Relaxed crystal structures

LuTa2B6 (P6/mmm), relaxed in r2SCAN:
{"group": "P6/mmm", "cell": {"a": 3.118, "c": 10.293}, "sites": [["Lu", "1a", 0, 0, 0], ["Ta", "2e", 0, 0, 0.3441], ["B", "4h", "1/3", "2/3", 0.1802], ["B", "2d", "1/3", "2/3", 0.5]]}

LuW2B6 (P6/mmm), relaxed in r2SCAN:
{"group": "P6/mmm", "cell": {"a": 5.332, "c": 3.377}, "sites": [["Lu", "1a", 0, 0, 0], ["W", "2c", "1/3", "2/3", 0], ["B", "6k", 0.3375, 0, 0.5]]}
